Fr3Cu3Sb2 (R-3m)

Fr3Cu3Sb2 was modelled from Fr3Ag3Sb2 (R-3m; itself a constructed crystal) by replacing Ag by Cu.

HSE06: hybrid DFT (our DFT code), gave the structure
r2SCAN: meta-GGA DFT (our DFT code), relaxed for itself
r2SCAN+SOC: meta-GGA DFT (our DFT code), relaxed for itself
PET-MAD-S 1.6: machine-learned potential, relaxed for itself

Computing times, on virtual CPUs of a shared AMD EPYC server
Method | k-points | One run
HSE06 (our DFT code) | 3×3×3 | 47 s on 2 CPUs
r2SCAN (our DFT code) | 5×5×5 | 63 s on 1 CPU
r2SCAN+SOC (our DFT code) | 5×5×5 | 82 s on 2 CPUs
DD-r2SCANH (VASP) | 3×3×3 | not given
PET-MAD-S 1.6 | n/a | under 1 s on 1 CPU
One run is the wall time to compute the 8-atom cell from scratch, at fixed geometry with those k-points, plus any analysis of its bands, orbitals and charges, which differs between methods. One run of DD-r2SCANH (VASP) leaves out the run for its permittivity. Semilocal runs correct the energies, forces and stresses of HSE06 (our DFT code) for a coarse k-mesh, and a single run's time leaves them out.

The crystal is trigonal (R-3m). Its primitive cell in extended XYZ format, in Å:
8
Lattice="3.404 5.896 0 -3.404 5.896 0 0 -3.9306 7.4743" pbc="T T T"
Cu 0 -1.965 3.737
Cu 1.702 0.983 3.737
Cu -1.702 0.983 3.737
Sb 0 0 5.323
Sb 0 7.861 2.152
Fr 0 0 0
Fr 0 3.931 1.773
Fr 0 3.931 5.701

Property | HSE06 | r2SCAN | r2SCAN+SOC | PET-MAD-S 1.6
Band gap (eV) | 1.81 | 1.44 | 1.44 | n/a
Formation energy (eV/atom) | −0.273 | −0.237 | −0.241 | −0.253
Volume per atom (Å³) | 37.50 | 36.76 | 36.59 | 35.50
Bulk modulus (GPa) | 16 | 18 | n/a | 24
Harmonic-mean electron mass (m_e) | n/a | 0.359 | 0.361 | n/a
Harmonic-mean hole mass (m_e) | n/a | 0.81 | 0.86 | n/a
Shear modulus (GPa) | 5 | 5 | n/a | 5
Debye temperature from elasticity (K) | 89 | 93 | n/a | 88

N12 in the program VASP disagrees on the formation energy, giving −0.078 eV/atom. PBEsol in our DFT code disagrees on the formation energy, giving −0.108 eV/atom.

At 0 K, PBEsol in our DFT code finds it unstable, with imaginary vibration at the zone centre (down to 36i cm⁻¹).